Relaxed structures from a DFT study of Re on Hf's site in HfO2 (P21/c)

They can include metastable forms and reference structures, such as a clean host or a free molecule. Learned potentials proposed many of the starting structures, and made any amorphous part.

A periodic cell (Hf47O96Re, charge +3), relaxed in HSE06:
144
Lattice="-4.2489 10.3633 -5.2169 4.2489 10.3633 5.2169 11.0918 -5.1816 -5.2374" pbc="T T T"
Hf 7.665 5.428 -8.962
O 6.177 6.514 -7.969
O 6.68 3.858 -7.744
O 6.645 9.026 -7.73
O 8.495 0.901 -7.077
O 8.508 6.021 -7.115
O 3.38 6.056 -7.051
O 8.502 11.231 -7.05
Hf 5.089 4.954 -6.75
Hf 5.086 10.158 -6.754
Hf 7.305 2.385 -6.314
Hf 2.221 7.527 -6.341
Hf 7.312 7.55 -6.328
O 9.033 3.483 -6.062
O 9.001 -1.706 -6.031
O 3.905 3.469 -6.031
O 9.024 8.632 -6.042
O 3.866 8.689 -6.009
O -1.116 8.58 -5.925
O 10.872 1.25 -5.422
O 5.736 6.44 -5.357
O 5.754 11.625 -5.353
O 10.841 -3.929 -5.34
O 5.738 1.261 -5.334
O 10.852 6.431 -5.332
O 0.553 6.531 -5.325
O 0.661 11.564 -5.328
O 11 11.621 -5.311
O 6.22 3.92 -5.123
O 6.216 9.095 -5.128
O 0.969 8.999 -4.948
O 8.068 1.702 -4.456
O 2.934 6.884 -4.462
O 8.06 6.866 -4.468
O -2.152 12.014 -4.449
O 2.944 12.092 -4.415
O 8.08 12.062 -4.448
Hf 4.651 2.804 -4.15
Hf 9.765 2.808 -4.158
Hf 9.746 -2.367 -4.135
Re -0.464 8.028 -4.124
Hf 4.655 7.99 -4.149
Hf 9.741 7.982 -4.143
Hf -0.468 13.162 -4.135
Hf 4.669 13.179 -4.145
Hf 9.768 13.168 -4.145
Hf 6.876 0.221 -3.704
Hf 11.991 0.204 -3.717
Hf 1.786 5.389 -3.738
Hf 6.865 5.392 -3.708
Hf 11.997 5.407 -3.691
Hf 11.946 10.52 -3.663
Hf 1.797 10.623 -3.66
Hf 6.876 10.577 -3.717
Hf 6.875 15.747 -3.722
O -1.54 9.343 -3.518
O 8.576 -0.878 -3.414
O 3.461 4.318 -3.431
O 8.583 4.292 -3.427
O 3.445 9.467 -3.397
O 8.586 9.478 -3.409
O 3.469 14.677 -3.409
O 8.608 14.67 -3.43
O 0.113 6.714 -2.922
O 10.438 1.332 -2.765
O 5.288 1.328 -2.726
O 5.285 6.511 -2.736
O 10.421 6.535 -2.725
O 0.179 11.682 -2.714
O 5.302 11.691 -2.739
O 10.418 11.704 -2.73
O 5.315 16.872 -2.727
O 5.76 3.848 -2.504
O 0.646 3.908 -2.504
O 10.907 3.853 -2.523
O 0.59 9.003 -2.54
O 5.779 9.028 -2.515
O 10.919 9.061 -2.51
O 0.67 14.208 -2.494
O 5.787 14.212 -2.52
O 5.771 -1.321 -2.446
O 2.49 0.856 -1.81
O 7.625 0.9 -1.834
O 2.412 6.05 -1.842
O 7.617 6.065 -1.84
O 12.73 6.055 -1.811
O 2.486 11.228 -1.798
O 7.612 11.244 -1.827
O 2.496 16.437 -1.796
Hf 4.213 -0.162 -1.569
Hf -0.942 4.929 -1.502
Hf 4.202 4.972 -1.536
Hf 9.329 4.963 -1.545
Hf -0.873 10.192 -1.458
Hf 4.242 10.155 -1.53
Hf 9.31 10.156 -1.518
Hf -0.891 15.319 -1.522
Hf 4.206 15.341 -1.549
Hf 1.316 2.39 -1.092
Hf 6.45 2.388 -1.092
Hf 11.569 2.375 -1.114
Hf 11.526 7.547 -1.085
Hf 6.438 7.552 -1.101
Hf 6.441 12.746 -1.11
Hf 1.328 12.759 -1.071
Hf 1.31 17.936 -1.138
Hf 1.36 7.585 -1.045
O 13.316 3.443 -0.826
O 3.031 3.459 -0.808
O 8.149 3.48 -0.799
O 3.04 8.66 -0.795
O 8.144 8.653 -0.794
O 3.039 13.835 -0.809
O 4.854 6.437 -0.126
O 9.975 6.431 -0.12
O 4.867 11.644 -0.124
O 0.231 3.903 0.119
O 5.334 3.916 0.106
O 10.485 3.919 0.086
O 0.257 9.119 0.107
O 5.348 9.12 0.101
O 10.454 9.101 0.119
O 0.222 14.275 0.125
O 5.35 14.332 0.08
O 0.3 19.459 0.114
O 2.073 6.905 0.801
O 7.17 6.893 0.791
O 12.293 6.898 0.781
O 2.065 12.112 0.818
O 7.182 12.083 0.79
O 2.3 17.363 0.844
Hf 3.798 7.994 1.083
Hf 8.885 7.978 1.083
Hf 3.789 13.184 1.068
Hf 6.001 5.387 1.51
Hf 6 10.594 1.502
O 2.609 4.286 1.814
O 2.63 9.509 1.806
O 7.694 9.464 1.836
O 2.617 14.723 1.785
O 4.438 6.522 2.501
O 4.451 11.725 2.495
O 4.939 9.027 2.72
Hf 3.349 10.155 3.687

A periodic cell (Hf47O96Re, charge +2, net moment 1 μB), relaxed in HSE06:
144
Lattice="-4.2489 10.3633 -5.2169 4.2489 10.3633 5.2169 11.0918 -5.1816 -5.2374" pbc="T T T"
Hf 7.687 5.418 -8.957
O 6.182 6.514 -7.97
O 6.673 3.857 -7.739
O 6.647 9.028 -7.731
O 8.478 0.882 -7.055
O 8.504 6.026 -7.097
O 8.502 11.237 -7.05
O 3.375 6.062 -7.046
Hf 5.086 4.961 -6.751
Hf 5.086 10.156 -6.755
Hf 7.302 2.383 -6.314
Hf 2.208 7.542 -6.323
Hf 7.315 7.551 -6.329
O 9.028 3.477 -6.055
O 9.013 -1.704 -6.03
O 3.903 3.47 -6.029
O 9.026 8.638 -6.042
O 3.877 8.681 -6.014
O -1.155 8.611 -5.906
O 10.862 1.253 -5.389
O 5.74 6.443 -5.357
O 10.85 -3.931 -5.344
O 5.737 1.262 -5.337
O 10.852 6.435 -5.343
O 0.573 6.519 -5.316
O 0.655 11.591 -5.334
O 5.749 11.626 -5.349
O 10.971 11.623 -5.321
O 6.216 3.925 -5.122
O 6.22 9.099 -5.127
O 0.996 9.041 -5.02
O 8.061 6.877 -4.461
O 8.061 1.714 -4.444
O 2.939 6.891 -4.448
O -2.153 12.027 -4.44
O 2.943 12.091 -4.42
O 8.073 12.065 -4.447
Hf 9.766 2.808 -4.158
Hf 9.753 -2.363 -4.144
Hf 4.642 2.813 -4.146
Re -0.479 8.037 -4.142
Hf 4.656 7.99 -4.148
Hf 9.754 7.988 -4.146
Hf -0.463 13.164 -4.137
Hf 4.665 13.18 -4.143
Hf 9.764 13.17 -4.143
Hf 6.875 0.223 -3.706
Hf 11.991 0.208 -3.717
Hf 1.749 5.416 -3.724
Hf 6.871 5.397 -3.71
Hf 11.996 5.404 -3.704
Hf 11.98 10.544 -3.679
Hf 1.787 10.606 -3.685
Hf 6.874 10.578 -3.713
Hf 6.875 15.756 -3.716
O -1.55 9.387 -3.472
O 8.581 -0.873 -3.417
O 3.454 4.319 -3.426
O 8.587 4.3 -3.427
O 3.46 9.479 -3.41
O 8.584 9.479 -3.413
O 3.47 14.677 -3.406
O 8.601 14.671 -3.426
O 10.434 1.335 -2.754
O 0.095 6.62 -2.842
O 5.29 1.33 -2.727
O 5.294 6.513 -2.737
O 10.426 6.531 -2.733
O 0.186 11.678 -2.723
O 5.302 11.695 -2.737
O 10.421 11.704 -2.738
O 5.311 16.878 -2.724
O 0.604 8.978 -2.577
O 5.779 -1.32 -2.466
O 0.657 3.884 -2.506
O 5.767 3.85 -2.507
O 10.908 3.852 -2.525
O 5.781 9.03 -2.511
O 10.915 9.056 -2.514
O 0.672 14.206 -2.498
O 5.786 14.215 -2.515
O 2.496 0.856 -1.806
O 7.622 0.895 -1.829
O 2.435 6.045 -1.831
O 7.623 6.069 -1.838
O 12.735 6.058 -1.822
O 2.483 11.22 -1.809
O 7.617 11.248 -1.829
O 2.501 16.443 -1.804
Hf 4.224 -0.175 -1.55
Hf -0.919 4.955 -1.521
Hf 4.201 4.97 -1.542
Hf 9.335 4.969 -1.545
Hf 4.229 10.148 -1.531
Hf -0.877 10.173 -1.484
Hf 9.321 10.156 -1.527
Hf -0.888 15.322 -1.525
Hf 4.21 15.342 -1.539
Hf 1.321 2.386 -1.093
Hf 6.45 2.391 -1.096
Hf 11.565 2.375 -1.111
Hf 1.331 7.564 -1.081
Hf 6.439 7.554 -1.1
Hf 11.544 7.557 -1.094
Hf 1.329 12.749 -1.079
Hf 6.439 12.743 -1.106
Hf 1.313 17.928 -1.114
O 13.301 3.45 -0.822
O 3.037 3.457 -0.806
O 8.154 3.483 -0.803
O 3.029 8.649 -0.81
O 8.143 8.662 -0.792
O 3.039 13.834 -0.809
O 4.86 6.438 -0.128
O 9.982 6.438 -0.123
O 4.869 11.635 -0.125
O 0.241 3.912 0.114
O 5.342 3.922 0.105
O 10.482 3.924 0.089
O 0.255 9.116 0.09
O 5.341 9.114 0.104
O 10.459 9.105 0.112
O 0.232 14.283 0.121
O 5.346 14.329 0.088
O 0.278 19.46 0.118
O 2.069 6.898 0.789
O 7.179 6.891 0.785
O 12.299 6.899 0.78
O 2.074 12.091 0.801
O 7.182 12.075 0.79
O 2.271 17.293 0.846
Hf 3.785 7.985 1.074
Hf 8.892 7.983 1.08
Hf 3.791 13.175 1.071
Hf 6.003 5.393 1.509
Hf 6.003 10.583 1.51
O 2.611 4.29 1.813
O 2.625 9.499 1.805
O 7.694 9.453 1.848
O 2.601 14.671 1.804
O 4.439 6.517 2.497
O 4.452 11.71 2.493
O 4.935 9.02 2.726
Hf 3.351 10.15 3.688

A periodic cell (Hf47O96Re, charge +1, net moment 2 μB), relaxed in HSE06:
144
Lattice="-4.2489 10.3633 -5.2169 4.2489 10.3633 5.2169 11.0918 -5.1816 -5.2374" pbc="T T T"
Hf 7.749 5.412 -8.935
O 6.17 6.501 -7.962
O 6.598 3.78 -7.838
O 6.651 9.026 -7.727
O 3.384 6.035 -7.063
O 8.444 0.861 -7.047
O 8.458 6.031 -7.041
O 8.481 11.263 -7.033
Hf 5.08 4.955 -6.765
Hf 5.091 10.146 -6.754
Hf 7.299 2.37 -6.32
Hf 2.199 7.55 -6.321
Hf 7.299 7.555 -6.316
O 9.021 -1.722 -6.036
O 3.902 3.469 -6.026
O 9.01 3.459 -6.048
O 3.912 8.642 -6.036
O 9.016 8.645 -6.042
O -1.223 8.663 -6.017
O 10.87 -3.933 -5.352
O 5.741 1.251 -5.356
O 10.845 1.259 -5.354
O 10.848 6.451 -5.356
O 0.625 6.443 -5.344
O 5.736 6.431 -5.348
O 0.629 11.624 -5.339
O 5.818 11.626 -5.327
O 10.787 11.692 -5.31
O 6.231 3.926 -5.156
O 1.103 9.102 -5.117
O 6.217 9.108 -5.113
O 8.046 1.715 -4.44
O 2.942 6.889 -4.443
O 8.049 6.906 -4.432
O -2.174 12.09 -4.415
O 2.95 12.069 -4.436
O 8.165 12.123 -4.386
Hf 9.759 2.804 -4.155
Hf 9.766 7.992 -4.157
Re 9.783 13.177 -4.179
Hf 9.764 -2.376 -4.15
Hf 4.651 2.808 -4.149
Hf -0.46 7.988 -4.139
Hf 4.651 7.988 -4.145
Hf -0.455 13.177 -4.135
Hf 4.647 13.173 -4.136
Hf 6.875 0.211 -3.706
Hf 11.98 0.219 -3.715
Hf 1.76 5.399 -3.703
Hf 6.874 5.4 -3.713
Hf 11.982 5.399 -3.714
Hf 1.759 10.577 -3.704
Hf 6.883 10.573 -3.688
Hf 11.974 10.595 -3.715
Hf 6.877 15.749 -3.723
O 8.593 -0.877 -3.42
O 3.474 4.304 -3.415
O 8.597 4.315 -3.431
O -1.644 9.488 -3.413
O 3.471 9.48 -3.41
O 8.587 9.493 -3.427
O 8.615 14.606 -3.447
O 3.473 14.67 -3.417
O 10.366 11.756 -2.782
O 5.313 1.334 -2.736
O 10.418 1.338 -2.734
O 0.186 6.515 -2.728
O 5.31 6.524 -2.731
O 10.426 6.523 -2.741
O 0.19 11.697 -2.728
O 5.307 11.7 -2.735
O 5.32 16.872 -2.74
O 5.786 -1.336 -2.506
O 0.663 3.85 -2.5
O 10.909 3.843 -2.5
O 5.792 3.85 -2.522
O 0.669 9.029 -2.501
O 5.798 9.046 -2.509
O 10.891 9.049 -2.515
O 0.668 14.214 -2.503
O 5.787 14.212 -2.508
O 2.505 0.883 -1.815
O 7.63 0.875 -1.822
O 12.728 6.046 -1.82
O 2.509 6.067 -1.824
O 7.616 6.055 -1.824
O 2.505 11.247 -1.822
O 7.608 11.232 -1.816
O 2.504 16.423 -1.816
Hf 4.222 -0.211 -1.532
Hf -0.902 4.967 -1.529
Hf 4.223 4.971 -1.536
Hf 9.328 4.97 -1.54
Hf -0.894 10.147 -1.525
Hf 9.319 10.145 -1.534
Hf 4.217 10.152 -1.529
Hf -0.909 15.337 -1.527
Hf 4.221 15.33 -1.53
Hf 1.335 2.388 -1.09
Hf 6.445 2.376 -1.101
Hf 11.547 2.39 -1.1
Hf 1.326 7.557 -1.09
Hf 6.439 7.558 -1.092
Hf 11.55 7.563 -1.102
Hf 1.327 12.741 -1.095
Hf 6.436 12.743 -1.093
Hf 1.335 17.92 -1.09
O 3.042 3.478 -0.798
O 8.17 3.458 -0.814
O 8.157 8.646 -0.811
O 3.031 8.664 -0.785
O 3.039 13.832 -0.803
O 13.297 3.469 -0.699
O 4.87 6.441 -0.114
O 9.992 6.431 -0.126
O 4.873 11.623 -0.117
O 0.236 3.928 0.113
O 5.362 3.926 0.099
O 10.478 3.917 0.101
O 0.228 9.113 0.114
O 5.349 9.106 0.113
O 10.469 9.099 0.101
O 0.232 14.328 0.1
O 5.351 14.29 0.106
O 0.194 19.436 0.15
O 2.07 6.893 0.794
O 7.186 6.897 0.789
O 12.308 6.883 0.777
O 2.07 12.074 0.797
O 7.189 12.081 0.791
O 2.068 17.255 0.784
Hf 3.782 7.987 1.087
Hf 8.902 7.985 1.078
Hf 3.78 13.176 1.08
Hf 6.007 5.398 1.516
Hf 6.012 10.582 1.517
O 2.605 4.314 1.819
O 7.723 9.488 1.802
O 2.595 14.676 1.805
O 2.584 9.455 1.855
O 4.439 6.518 2.51
O 4.432 11.695 2.495
O 4.918 9.04 2.738
Hf 3.361 10.175 3.691

A periodic cell (Hf47O96Re, charge +1, net moment 2 μB), relaxed in HSE06:
144
Lattice="-4.2489 10.3633 -5.2169 4.2489 10.3633 5.2169 11.0918 -5.1816 -5.2374" pbc="T T T"
Hf 7.735 5.397 -8.933
O 6.169 6.515 -7.955
O 6.636 3.855 -7.723
O 6.649 9.027 -7.728
O 8.485 11.248 -7.053
O 8.482 0.876 -7.048
O 3.341 6.121 -7.016
O 8.483 6.057 -7.046
Hf 5.073 10.154 -6.775
Hf 5.079 4.978 -6.74
Hf 7.303 2.378 -6.324
Re 2.173 7.55 -6.284
Hf 7.309 7.554 -6.327
O 3.791 8.604 -6.077
O 9.016 -1.717 -6.037
O 3.897 3.481 -6.023
O 9.019 3.467 -6.035
O -1.204 8.654 -6.01
O 9.006 8.658 -6.027
O 10.854 -3.926 -5.352
O 10.856 1.258 -5.359
O 0.67 6.473 -5.375
O 5.736 1.264 -5.347
O 5.728 6.446 -5.347
O 10.843 6.438 -5.345
O 0.633 11.581 -5.326
O 5.74 11.619 -5.35
O 10.853 11.625 -5.346
O 1.169 9.035 -5.153
O 6.213 3.933 -5.12
O 6.138 9.101 -5.136
O 2.908 6.894 -4.547
O 8.048 1.718 -4.435
O 8.035 6.906 -4.432
O -2.174 12.077 -4.422
O 2.94 12.082 -4.422
O 8.044 12.086 -4.427
Hf 9.769 -2.379 -4.153
Hf 9.766 2.805 -4.154
Hf 4.655 2.801 -4.144
Hf -0.47 7.989 -4.136
Hf 4.658 7.974 -4.146
Hf 9.76 7.988 -4.145
Hf -0.462 13.168 -4.131
Hf 4.658 13.172 -4.147
Hf 9.757 13.177 -4.142
Hf 6.886 0.219 -3.712
Hf 11.988 0.212 -3.717
Hf 1.752 5.37 -3.699
Hf 6.877 5.394 -3.706
Hf 11.982 5.393 -3.71
Hf 1.773 10.572 -3.699
Hf 6.865 10.581 -3.709
Hf 11.983 10.575 -3.714
Hf 6.876 15.772 -3.698
O 8.597 -0.868 -3.43
O 3.477 4.318 -3.426
O 8.589 4.309 -3.423
O -1.639 9.486 -3.41
O 3.475 9.464 -3.43
O 8.575 9.489 -3.424
O 3.498 14.696 -3.422
O 8.572 14.693 -3.4
O 5.314 1.315 -2.731
O 10.406 1.318 -2.737
O 0.195 6.506 -2.747
O 5.296 6.52 -2.746
O 10.413 6.514 -2.724
O 0.196 11.695 -2.722
O 5.305 11.701 -2.736
O 10.419 11.7 -2.74
O 5.358 16.947 -2.625
O 5.839 -1.392 -2.464
O 5.779 3.841 -2.505
O 10.895 3.84 -2.515
O 0.681 3.851 -2.503
O 0.674 9.028 -2.518
O 5.787 9.026 -2.512
O 10.892 9.03 -2.51
O 0.675 14.212 -2.498
O 5.786 14.226 -2.501
O 2.53 6.09 -1.864
O 2.518 0.87 -1.814
O 7.618 0.871 -1.819
O 7.608 6.049 -1.815
O 12.731 6.06 -1.831
O 2.509 11.231 -1.828
O 7.612 11.241 -1.826
O 2.508 16.421 -1.813
Hf 4.231 -0.231 -1.531
Hf -0.899 4.964 -1.526
Hf 4.223 4.965 -1.533
Hf 9.331 4.964 -1.533
Hf -0.893 10.148 -1.524
Hf 4.225 10.145 -1.531
Hf 9.33 10.153 -1.54
Hf -0.895 15.331 -1.522
Hf 4.207 15.316 -1.528
Hf 1.333 2.37 -1.089
Hf 6.439 2.372 -1.089
Hf 11.554 2.376 -1.101
Hf 1.331 7.559 -1.095
Hf 6.446 7.56 -1.091
Hf 11.554 7.556 -1.097
Hf 1.319 12.732 -1.091
Hf 6.441 12.74 -1.096
Hf 1.325 17.92 -1.086
O 3.044 3.472 -0.805
O 8.156 3.458 -0.814
O 13.263 3.475 -0.803
O 8.159 8.648 -0.806
O 3.043 8.653 -0.803
O 3.039 13.819 -0.811
O 4.885 6.433 -0.122
O 9.974 6.438 -0.09
O 4.877 11.617 -0.121
O 0.24 3.923 0.109
O 5.357 3.913 0.11
O 10.469 3.933 0.102
O 0.244 9.105 0.106
O 5.36 9.105 0.108
O 10.464 9.113 0.109
O 0.235 14.284 0.113
O 5.335 14.297 0.106
O 0.239 19.466 0.119
O 2.083 6.881 0.777
O 7.195 6.904 0.802
O 12.303 6.895 0.78
O 2.071 12.067 0.79
O 7.184 12.086 0.79
O 2.088 17.246 0.791
Hf 3.787 7.988 1.081
Hf 8.906 7.993 1.074
Hf 3.778 13.158 1.082
Hf 6.007 5.398 1.517
Hf 6.015 10.579 1.52
O 2.608 4.299 1.813
O 2.604 9.478 1.815
O 7.761 9.503 1.801
O 2.608 14.663 1.806
O 4.445 6.516 2.492
O 4.45 11.696 2.491
O 4.927 9.031 2.719
Hf 3.353 10.146 3.694

A periodic cell (Hf47O96Re, charge -1, net moment 2 μB), relaxed in HSE06:
144
Lattice="-4.2489 10.3633 -5.2169 4.2489 10.3633 5.2169 11.0918 -5.1816 -5.2374" pbc="T T T"
Hf 7.738 5.392 -8.924
O 6.178 6.524 -7.958
O 6.638 3.86 -7.726
O 6.668 9.034 -7.734
O 8.475 0.873 -7.038
O 3.343 6.11 -7.042
O 8.487 6.059 -7.043
O 8.479 11.24 -7.041
Hf 5.024 5.005 -6.758
Hf 5.094 10.15 -6.757
Hf 7.291 2.383 -6.317
Hf 7.303 7.558 -6.323
Re 2.239 7.633 -6.123
O 9.029 -1.717 -6.044
O 3.902 3.463 -6.024
O 9.015 3.465 -6.038
O -1.214 8.646 -6.011
O 9.026 8.643 -6.042
O 3.975 8.671 -6.021
O 10.855 -3.927 -5.356
O 10.849 1.256 -5.35
O 10.861 6.44 -5.36
O 5.733 1.252 -5.344
O 0.553 6.44 -5.306
O 5.742 6.447 -5.339
O 0.625 11.617 -5.342
O 5.747 11.625 -5.344
O 10.843 11.623 -5.349
O 6.211 3.928 -5.113
O 1.125 9.137 -5.088
O 6.258 9.114 -5.108
O 8.04 1.716 -4.431
O 2.946 6.889 -4.393
O 8.054 6.896 -4.435
O -2.181 12.082 -4.419
O 2.945 12.069 -4.436
O 8.05 12.094 -4.427
Hf 9.765 -2.374 -4.152
Hf 9.756 2.802 -4.153
Hf 9.768 7.989 -4.157
Hf 4.654 2.801 -4.142
Hf -0.447 7.977 -4.149
Hf 4.679 8.006 -4.146
Hf -0.463 13.165 -4.141
Hf 4.652 13.179 -4.137
Hf 9.76 13.189 -4.136
Hf 6.869 0.187 -3.701
Hf 11.984 0.215 -3.716
Hf 1.744 5.389 -3.717
Hf 6.871 5.394 -3.712
Hf 11.987 5.397 -3.724
Hf 1.766 10.591 -3.697
Hf 6.881 10.588 -3.707
Hf 11.983 10.588 -3.711
Hf 6.853 15.805 -3.69
O 8.609 -0.86 -3.437
O 3.472 4.304 -3.422
O 8.589 4.308 -3.427
O -1.638 9.493 -3.409
O 3.475 9.482 -3.408
O 8.597 9.494 -3.428
O 3.432 14.625 -3.407
O 8.572 14.683 -3.411
O 5.172 16.743 -2.882
O 10.426 6.516 -2.76
O 5.308 1.314 -2.734
O 10.427 1.347 -2.744
O 0.19 6.512 -2.715
O 5.309 6.513 -2.735
O 0.198 11.699 -2.729
O 5.305 11.688 -2.734
O 10.416 11.705 -2.736
O 5.794 -1.398 -2.518
O 0.672 3.842 -2.506
O 5.783 3.838 -2.507
O 10.902 3.853 -2.514
O 0.674 9.025 -2.496
O 5.791 9.028 -2.509
O 10.9 9.032 -2.519
O 0.661 14.208 -2.499
O 5.787 14.189 -2.506
O 2.519 0.859 -1.813
O 7.618 0.869 -1.825
O 2.498 6.047 -1.817
O 7.616 6.05 -1.824
O 12.737 6.056 -1.843
O 2.511 11.241 -1.807
O 7.618 11.233 -1.817
O 2.486 16.411 -1.81
Hf 4.252 -0.267 -1.538
Hf -0.894 4.967 -1.526
Hf 4.214 4.963 -1.537
Hf 9.336 4.966 -1.539
Hf -0.892 10.144 -1.53
Hf 4.223 10.145 -1.53
Hf 9.332 10.138 -1.531
Hf -0.896 15.333 -1.525
Hf 4.252 15.37 -1.543
Hf 1.335 2.361 -1.096
Hf 6.44 2.364 -1.099
Hf 11.552 2.385 -1.099
Hf 1.327 7.552 -1.092
Hf 6.441 7.55 -1.094
Hf 11.561 7.558 -1.118
Hf 6.436 12.737 -1.098
Hf 1.341 12.751 -1.09
Hf 1.326 17.916 -1.083
O 3.041 3.46 -0.81
O 8.154 3.466 -0.815
O 13.266 3.474 -0.813
O 3.041 8.644 -0.806
O 8.153 8.639 -0.817
O 3.05 13.836 -0.803
O 10.004 6.455 -0.173
O 4.858 6.435 -0.127
O 4.876 11.618 -0.12
O 0.244 3.925 0.107
O 5.348 3.921 0.102
O 10.458 3.937 0.1
O 0.236 9.104 0.111
O 5.352 9.105 0.105
O 10.47 9.103 0.089
O 0.243 14.294 0.111
O 5.365 14.284 0.099
O 0.234 19.473 0.116
O 2.069 6.901 0.797
O 7.158 6.896 0.781
O 12.306 6.904 0.762
O 2.074 12.085 0.798
O 7.188 12.073 0.793
O 2.053 17.279 0.812
Hf 3.789 7.983 1.079
Hf 8.909 7.953 1.085
Hf 3.788 13.175 1.07
Hf 6.007 5.388 1.52
Hf 6.022 10.572 1.524
O 2.611 4.313 1.8
O 2.611 9.487 1.802
O 7.723 9.466 1.803
O 2.61 14.678 1.804
O 4.432 6.514 2.491
O 4.449 11.693 2.488
O 4.919 9.023 2.72
Hf 3.357 10.148 3.689

A periodic cell (Hf47O96Re, charge -1, net moment 2 μB), relaxed in HSE06:
144
Lattice="-4.2489 10.3633 -5.2169 4.2489 10.3633 5.2169 11.0918 -5.1816 -5.2374" pbc="T T T"
Hf 7.736 5.391 -8.924
O 6.176 6.523 -7.958
O 6.637 3.859 -7.726
O 6.667 9.033 -7.734
O 8.474 0.872 -7.038
O 3.342 6.109 -7.042
O 8.485 6.057 -7.043
O 8.478 11.239 -7.041
Hf 5.023 5.004 -6.759
Hf 5.092 10.149 -6.757
Hf 7.29 2.382 -6.317
Hf 7.302 7.557 -6.324
Re 2.238 7.632 -6.123
O 9.028 -1.718 -6.044
O 3.901 3.462 -6.024
O 9.014 3.464 -6.038
O -1.216 8.645 -6.011
O 9.025 8.642 -6.042
O 3.973 8.67 -6.021
O 10.854 -3.928 -5.356
O 10.848 1.255 -5.351
O 10.859 6.439 -5.36
O 5.732 1.251 -5.344
O 0.552 6.439 -5.306
O 5.741 6.446 -5.339
O 0.624 11.616 -5.342
O 5.746 11.624 -5.344
O 10.842 11.622 -5.349
O 6.209 3.927 -5.113
O 1.124 9.136 -5.088
O 6.257 9.113 -5.108
O 8.038 1.715 -4.431
O 2.945 6.888 -4.393
O 8.052 6.895 -4.435
O -2.182 12.081 -4.419
O 2.944 12.068 -4.436
O 8.049 12.092 -4.427
Hf 9.764 -2.375 -4.152
Hf 9.755 2.801 -4.153
Hf 9.767 7.988 -4.157
Hf 4.653 2.799 -4.143
Hf -0.448 7.976 -4.149
Hf 4.678 8.005 -4.146
Hf -0.464 13.164 -4.141
Hf 4.651 13.178 -4.137
Hf 9.759 13.188 -4.136
Hf 6.868 0.186 -3.701
Hf 11.983 0.214 -3.716
Hf 1.743 5.388 -3.717
Hf 6.87 5.393 -3.712
Hf 11.986 5.396 -3.724
Hf 1.765 10.59 -3.697
Hf 6.88 10.587 -3.707
Hf 11.982 10.587 -3.711
Hf 6.852 15.803 -3.69
O 8.608 -0.861 -3.437
O 3.471 4.302 -3.422
O 8.588 4.307 -3.427
O -1.64 9.492 -3.409
O 3.473 9.481 -3.408
O 8.596 9.493 -3.428
O 3.431 14.624 -3.407
O 8.571 14.681 -3.411
O 5.17 16.741 -2.882
O 10.425 6.515 -2.76
O 5.307 1.313 -2.734
O 10.426 1.346 -2.744
O 0.189 6.511 -2.715
O 5.307 6.512 -2.735
O 0.197 11.698 -2.729
O 5.304 11.687 -2.734
O 10.415 11.704 -2.736
O 5.793 -1.399 -2.518
O 0.671 3.841 -2.506
O 5.782 3.837 -2.507
O 10.9 3.852 -2.514
O 0.672 9.024 -2.496
O 5.79 9.027 -2.509
O 10.899 9.031 -2.519
O 0.66 14.207 -2.499
O 5.786 14.188 -2.506
O 2.518 0.858 -1.813
O 7.617 0.869 -1.826
O 2.496 6.046 -1.817
O 7.615 6.049 -1.824
O 12.736 6.055 -1.843
O 2.51 11.24 -1.807
O 7.617 11.232 -1.817
O 2.485 16.41 -1.81
Hf 4.25 -0.269 -1.538
Hf -0.895 4.966 -1.526
Hf 4.213 4.962 -1.537
Hf 9.335 4.965 -1.539
Hf -0.894 10.143 -1.53
Hf 4.222 10.144 -1.53
Hf 9.33 10.137 -1.531
Hf -0.897 15.332 -1.526
Hf 4.251 15.368 -1.543
Hf 1.334 2.36 -1.096
Hf 6.439 2.363 -1.099
Hf 11.551 2.384 -1.099
Hf 6.439 7.549 -1.094
Hf 1.326 7.551 -1.092
Hf 11.56 7.557 -1.118
Hf 6.435 12.736 -1.098
Hf 1.339 12.75 -1.09
Hf 1.325 17.915 -1.083
O 3.04 3.459 -0.811
O 8.153 3.465 -0.815
O 13.265 3.473 -0.813
O 3.04 8.643 -0.806
O 8.152 8.638 -0.817
O 3.049 13.835 -0.803
O 10.002 6.454 -0.174
O 4.857 6.434 -0.128
O 4.874 11.617 -0.12
O 0.243 3.924 0.107
O 5.347 3.92 0.102
O 10.457 3.936 0.1
O 0.235 9.103 0.11
O 5.351 9.104 0.105
O 10.469 9.102 0.089
O 0.241 14.292 0.111
O 5.363 14.283 0.099
O 0.233 19.472 0.116
O 2.068 6.899 0.797
O 7.157 6.895 0.781
O 12.305 6.903 0.762
O 2.072 12.083 0.798
O 7.187 12.072 0.793
O 2.052 17.277 0.812
Hf 3.788 7.982 1.078
Hf 8.908 7.952 1.085
Hf 3.787 13.174 1.07
Hf 6.006 5.387 1.52
Hf 6.021 10.571 1.524
O 2.61 4.312 1.8
O 2.61 9.486 1.802
O 7.722 9.465 1.803
O 2.609 14.677 1.804
O 4.43 6.513 2.491
O 4.448 11.692 2.488
O 4.918 9.022 2.72
Hf 3.355 10.147 3.689
